Relaxed structures: P42/nmc HfO2(101) on R-3m RbErS2(0001)

4 cells of HfO2(101) on 6 of RbErS2(0001), with [1-1-1] along [1-100]; the film is strained by −2.8% and −4.2% in the plane and +7.3% along its normal. The learned potential PET-MAD placed the film on the substrate, for up to three pairs of terminations. DFT then relaxed up to 6 Å on each side of the interface, with the rest of the substrate held and the rest of the film rigid, and the same atoms of each slab alone.

The interface (18 Er, 56 Hf, 112 O, 18 Rb and 36 S atoms), relaxed in r2SCAN+rVV10:
240
Lattice="-5.9989 -3.4635 0 5.9989 -10.3904 0 0 0 60.48" pbc="T T F"
Rb 1.977 -10.403 7.302
Rb -0.022 -6.94 7.302
Rb -2.022 -3.477 7.302
S -0.001 -11.543 9.385
S 3.993 -11.547 9.365
S -2.001 -8.079 9.385
S 1.993 -8.083 9.365
S -4.001 -4.616 9.385
S -0.007 -4.62 9.365
Er 4.009 -9.231 10.844
Er 2.01 -5.767 10.844
Er 0.01 -2.304 10.844
Er 1.978 -12.71 10.878
Er -0.021 -9.246 10.878
Er -2.021 -5.783 10.878
S 2.009 -10.382 12.364
S 5.984 -10.396 12.364
S 0.009 -6.919 12.364
S 3.984 -6.933 12.364
S -1.99 -3.455 12.364
S 1.985 -3.469 12.364
Rb 0 -11.545 14.682
Rb -2 -8.082 14.682
Rb 2 -8.082 14.682
Rb -3.999 -4.618 14.682
Rb 0 -4.618 14.682
Rb -2 -1.155 14.682
S 0 -9.236 17.026
S 3.999 -9.236 17.026
S -2 -5.772 17.026
S 2 -5.772 17.026
S -3.999 -2.309 17.026
S 0 -2.309 17.026
Er 2 -10.39 18.486
Er 0 -6.927 18.486
Er 3.999 -6.927 18.486
Er -2 -3.464 18.486
Er 2 -3.463 18.486
Er 0 0 18.486
S 0 -11.545 19.947
S -2 -8.082 19.947
S 2 -8.082 19.947
S -3.999 -4.618 19.947
S 0 -4.618 19.947
S -2 -1.155 19.947
Rb 0 -9.236 22.29
Rb 3.999 -9.236 22.29
Rb -2 -5.772 22.29
Rb 2 -5.772 22.29
Rb -3.999 -2.309 22.29
Rb 0 -2.309 22.29
S 0.015 -13.843 24.624
S -1.995 -10.375 24.638
S 1.994 -10.388 24.63
S -3.988 -6.923 24.639
S -2 -3.465 24.634
S -0.012 -6.927 24.667
Er -0.009 -11.552 26.108
Er 4.023 -11.527 26.081
Er -2.026 -8.091 26.125
Er 2.021 -8.068 26.098
Er -4.011 -4.613 26.11
Er 0.019 -4.599 26.102
S 4.012 -9.232 27.536
S 0.018 -2.289 27.542
S 2.013 -12.689 27.562
S 0.007 -9.247 27.554
S -2.017 -5.752 27.563
S 1.993 -5.769 27.588
Rb 2.054 -10.371 29.593
Rb -0.095 -6.962 29.577
Rb -1.91 -3.393 29.637
O -2.327 -8.465 32.267
O -2.325 -4.987 32.252
O 3.604 -8.479 32.417
O 0.33 -3.265 32.392
O -2.401 -1.571 32.39
O 0.379 -10.205 32.542
O 0.364 -6.716 32.538
O -5.612 -3.275 32.584
Hf -3.462 -6.718 32.845
Hf -0.536 -11.928 33.316
Hf 2.465 -10.186 33.331
Hf -0.528 -8.46 33.341
Hf 2.461 -6.695 33.269
Hf -0.484 -4.973 33.323
Hf -3.55 -3.284 33.326
Hf -0.498 -1.565 33.311
O 1.666 -4.887 33.839
O 1.596 -8.438 33.932
O -4.316 -5.124 33.867
O 1.625 -11.929 33.999
O -1.795 -6.726 34.135
O -1.685 -10.154 34.183
O 4.324 -10.222 34.205
O -1.649 -3.304 34.183
O -0.398 -11.922 35.435
O -0.391 -8.423 35.439
O -0.344 -5.053 35.423
O -0.338 -1.54 35.43
O 2.212 -6.707 35.65
O -3.787 -3.299 35.645
O 2.215 -10.17 35.689
O -3.756 -6.744 35.913
Hf -1.616 -10.191 36.243
Hf 4.388 -10.189 36.245
Hf -1.651 -6.736 36.203
Hf -1.6 -3.272 36.234
Hf 1.429 -11.928 36.472
Hf 1.42 -8.433 36.508
Hf -4.551 -5.016 36.52
Hf 1.437 -5.006 36.535
O -2.444 -1.545 36.934
O -2.405 -8.497 37.008
O 3.554 -8.452 36.973
O -2.396 -4.97 36.984
O 0.175 -13.64 37.313
O 0.179 -10.192 37.304
O 0.165 -6.742 37.324
O 0.139 -3.272 37.329
O 1.536 -11.924 38.6
O 1.536 -8.46 38.6
O -4.463 -4.997 38.6
O 1.536 -4.997 38.6
O -1.9 -10.198 38.936
O 4.099 -10.198 38.936
O -1.9 -6.735 38.936
O -1.9 -3.272 38.936
Hf 0.254 -13.657 39.389
Hf 0.254 -10.194 39.389
Hf 0.255 -6.73 39.389
Hf 0.254 -3.267 39.389
Hf -2.662 -8.466 39.691
Hf 3.337 -8.466 39.691
Hf -2.662 -5.003 39.691
Hf -2.662 -1.539 39.691
O -0.508 -11.925 40.145
O -0.508 -8.461 40.145
O -0.508 -4.998 40.145
O -0.508 -1.534 40.145
O 2.055 -10.199 40.481
O -3.944 -6.736 40.481
O 2.055 -6.736 40.481
O -3.944 -3.272 40.481
O -2.521 -8.46 41.745
O 3.478 -8.46 41.745
O -2.521 -4.997 41.745
O -2.521 -1.533 41.745
O 0.042 -13.662 42.081
O 0.042 -10.198 42.081
O 0.042 -6.735 42.081
O 0.042 -3.272 42.081
Hf 2.196 -10.194 42.534
Hf -3.803 -6.73 42.534
Hf 2.196 -6.73 42.534
Hf -3.803 -3.267 42.534
Hf -0.72 -11.93 42.836
Hf -0.72 -8.466 42.836
Hf -0.72 -5.003 42.836
Hf -0.72 -1.539 42.836
O 1.433 -11.925 43.29
O 1.433 -8.461 43.29
O -4.566 -4.998 43.29
O 1.433 -4.998 43.29
O -2.002 -10.199 43.625
O 3.997 -10.199 43.625
O -2.002 -6.736 43.625
O -2.002 -3.272 43.625
O -0.58 -11.924 44.89
O -0.58 -8.46 44.89
O -0.58 -4.997 44.89
O -0.58 -1.533 44.89
O 1.984 -10.198 45.226
O -4.015 -6.735 45.226
O 1.984 -6.735 45.226
O -4.015 -3.272 45.226
Hf -1.861 -10.194 45.679
Hf 4.138 -10.194 45.679
Hf -1.861 -6.73 45.679
Hf -1.861 -3.267 45.679
Hf 1.222 -11.93 45.981
Hf 1.222 -8.466 45.981
Hf -4.777 -5.003 45.981
Hf 1.222 -5.003 45.981
O -2.624 -8.461 46.434
O 3.375 -8.461 46.434
O -2.624 -4.998 46.434
O -2.624 -1.534 46.434
O -0.061 -13.663 46.77
O -0.061 -10.199 46.77
O -0.061 -6.736 46.77
O -0.061 -3.272 46.77
O 1.325 -11.929 48.051
O 1.325 -8.466 48.051
O -4.674 -5.002 48.051
O 1.325 -5.002 48.051
O 3.848 -10.196 48.409
O -2.151 -6.732 48.409
O 3.848 -6.732 48.409
O -2.151 -3.269 48.409
Hf 0.018 -13.659 48.848
Hf 0.018 -10.195 48.848
Hf 0.018 -6.732 48.848
Hf 0.018 -3.268 48.848
Hf 3.083 -11.928 49.177
Hf -2.916 -8.464 49.177
Hf 3.083 -8.464 49.177
Hf -2.916 -5.001 49.177
O -0.759 -11.927 49.594
O -0.759 -8.463 49.594
O -0.759 -5 49.594
O -0.759 -1.537 49.594
O 1.788 -10.197 49.988
O 1.788 -6.734 49.988
O -4.211 -3.27 49.988
O 1.788 -3.27 49.988
O 3.164 -11.928 51.239
O -2.835 -8.465 51.239
O 3.164 -8.465 51.239
O -2.835 -5.002 51.239
O -0.262 -10.194 51.558
O 5.737 -10.194 51.558
O -0.262 -6.73 51.558
O -0.262 -3.267 51.558
Hf 1.91 -10.196 52.084
Hf -4.089 -6.733 52.084
Hf 1.91 -6.733 52.084
Hf -4.089 -3.269 52.084
Hf -1.091 -11.92 52.327
Hf -1.091 -8.457 52.327
Hf -1.091 -4.993 52.327
Hf -1.091 -1.53 52.327
O 1.063 -11.926 52.905
O 1.063 -8.462 52.905
O -4.936 -4.999 52.905
O 1.063 -4.999 52.905
O 3.753 -10.2 53.145
O -2.246 -6.736 53.145
O 3.753 -6.736 53.145
O -2.246 -3.273 53.145

The strained slab of P42/nmc HfO2(101) alone (56 Hf and 112 O atoms), relaxed in r2SCAN+rVV10:
168
Lattice="-5.9989 -3.4635 0 5.9989 -10.3904 0 0 0 34.56" pbc="T T F"
O -2.325 -8.455 6.861
O 3.674 -8.45 6.86
O -2.329 -4.983 6.863
O -2.321 -1.527 6.859
O 0.386 -10.185 6.987
O 0.387 -3.258 6.988
O 0.41 -6.722 7.149
O -5.587 -3.262 7.149
Hf 2.569 -10.187 7.504
Hf -3.432 -6.724 7.506
Hf -0.472 -11.894 7.876
Hf -0.474 -8.479 7.876
Hf 2.466 -6.725 7.902
Hf -0.474 -4.967 7.878
Hf -3.533 -3.265 7.903
Hf -0.476 -1.552 7.876
O 1.69 -11.825 8.457
O 1.688 -8.549 8.462
O -4.31 -5.087 8.469
O 1.688 -4.897 8.462
O -1.625 -10.186 8.726
O 4.241 -10.184 8.724
O -1.758 -6.72 8.724
O -1.626 -3.259 8.727
O -0.341 -11.955 9.977
O -0.343 -8.415 9.977
O -0.342 -5.028 9.978
O -0.345 -1.488 9.979
O 2.219 -6.723 10.167
O -3.78 -3.258 10.169
O 2.252 -10.187 10.474
O -3.746 -6.724 10.477
Hf -1.58 -10.187 10.788
Hf 4.368 -10.187 10.777
Hf -1.631 -6.723 10.777
Hf -1.581 -3.259 10.789
Hf 1.45 -11.924 11.075
Hf 1.45 -8.449 11.074
Hf -4.55 -4.985 11.072
Hf 1.45 -4.998 11.075
O -2.399 -8.501 11.532
O 3.6 -8.41 11.531
O -2.399 -4.947 11.531
O -2.4 -1.572 11.533
O 0.18 -13.648 11.883
O 0.155 -10.184 11.88
O 0.18 -6.721 11.883
O 0.154 -3.257 11.88
O 1.543 -11.915 13.163
O 1.543 -8.451 13.163
O -4.456 -4.987 13.163
O 1.543 -4.987 13.163
O -1.893 -10.189 13.499
O 4.106 -10.189 13.499
O -1.893 -6.726 13.499
O -1.893 -3.263 13.499
Hf 0.261 -13.648 13.952
Hf 0.262 -10.185 13.952
Hf 0.262 -6.721 13.952
Hf 0.261 -3.258 13.952
Hf 3.344 -11.921 14.254
Hf -2.655 -8.457 14.254
Hf 3.344 -8.457 14.254
Hf -2.655 -4.994 14.254
O -0.501 -11.915 14.708
O -0.501 -8.452 14.708
O -0.501 -4.989 14.708
O -0.501 -1.525 14.708
O 2.062 -10.19 15.043
O -3.937 -6.727 15.043
O 2.062 -6.727 15.043
O -3.937 -3.263 15.043
O -2.514 -8.451 16.308
O 3.485 -8.451 16.308
O -2.514 -4.987 16.308
O -2.514 -1.524 16.308
O 0.049 -13.653 16.644
O 0.049 -10.189 16.644
O 0.049 -6.726 16.644
O 0.049 -3.263 16.644
Hf 2.203 -10.185 17.097
Hf -3.796 -6.721 17.097
Hf 2.203 -6.721 17.097
Hf -3.796 -3.258 17.097
Hf -0.713 -11.921 17.399
Hf -0.713 -8.457 17.399
Hf -0.713 -4.994 17.399
Hf -0.713 -1.53 17.399
O 1.44 -11.915 17.852
O 1.44 -8.452 17.852
O -4.559 -4.989 17.852
O 1.44 -4.989 17.852
O -1.995 -10.19 18.188
O 4.004 -10.19 18.188
O -1.995 -6.727 18.188
O -1.995 -3.263 18.188
O -0.573 -11.915 19.453
O -0.573 -8.451 19.453
O -0.573 -4.987 19.453
O -0.573 -1.524 19.453
O 1.991 -10.189 19.789
O -4.008 -6.726 19.789
O 1.991 -6.726 19.789
O -4.008 -3.263 19.789
Hf -1.854 -10.185 20.242
Hf 4.145 -10.185 20.242
Hf -1.854 -6.721 20.242
Hf -1.854 -3.258 20.242
Hf 1.229 -11.921 20.544
Hf 1.229 -8.457 20.544
Hf -4.77 -4.994 20.544
Hf 1.229 -4.994 20.544
O -2.617 -8.452 20.997
O 3.382 -8.452 20.997
O -2.617 -4.989 20.997
O -2.617 -1.525 20.997
O -0.054 -13.654 21.333
O -0.054 -10.19 21.333
O -0.054 -6.727 21.333
O -0.054 -3.263 21.333
O 1.332 -11.92 22.613
O 1.332 -8.457 22.613
O -4.667 -4.993 22.613
O 1.332 -4.993 22.613
O 3.855 -10.187 22.972
O -2.144 -6.723 22.972
O 3.855 -6.723 22.972
O -2.144 -3.26 22.972
Hf 0.025 -13.65 23.411
Hf 0.025 -10.187 23.411
Hf 0.025 -6.723 23.411
Hf 0.025 -3.26 23.411
Hf 3.09 -11.919 23.74
Hf -2.909 -8.456 23.74
Hf 3.09 -8.456 23.74
Hf -2.909 -4.992 23.74
O -0.752 -11.918 24.157
O -0.752 -8.454 24.157
O -0.752 -4.991 24.157
O -0.752 -1.528 24.157
O 1.795 -10.188 24.551
O 1.795 -6.725 24.551
O -4.204 -3.261 24.551
O 1.795 -3.261 24.551
O 3.171 -11.919 25.802
O -2.828 -8.456 25.802
O 3.171 -8.456 25.802
O -2.828 -4.992 25.802
O -0.255 -10.185 26.121
O 5.744 -10.185 26.121
O -0.255 -6.721 26.121
O -0.255 -3.258 26.121
Hf 1.917 -10.187 26.647
Hf -4.082 -6.724 26.647
Hf 1.917 -6.724 26.647
Hf -4.082 -3.26 26.647
Hf -1.084 -11.911 26.89
Hf -1.084 -8.448 26.89
Hf -1.084 -4.984 26.89
Hf -1.084 -1.521 26.89
O 1.07 -11.917 27.468
O 1.07 -8.453 27.468
O -4.929 -4.99 27.468
O 1.07 -4.99 27.468
O 3.76 -10.191 27.708
O -2.239 -6.727 27.708
O 3.76 -6.727 27.708
O -2.239 -3.264 27.708
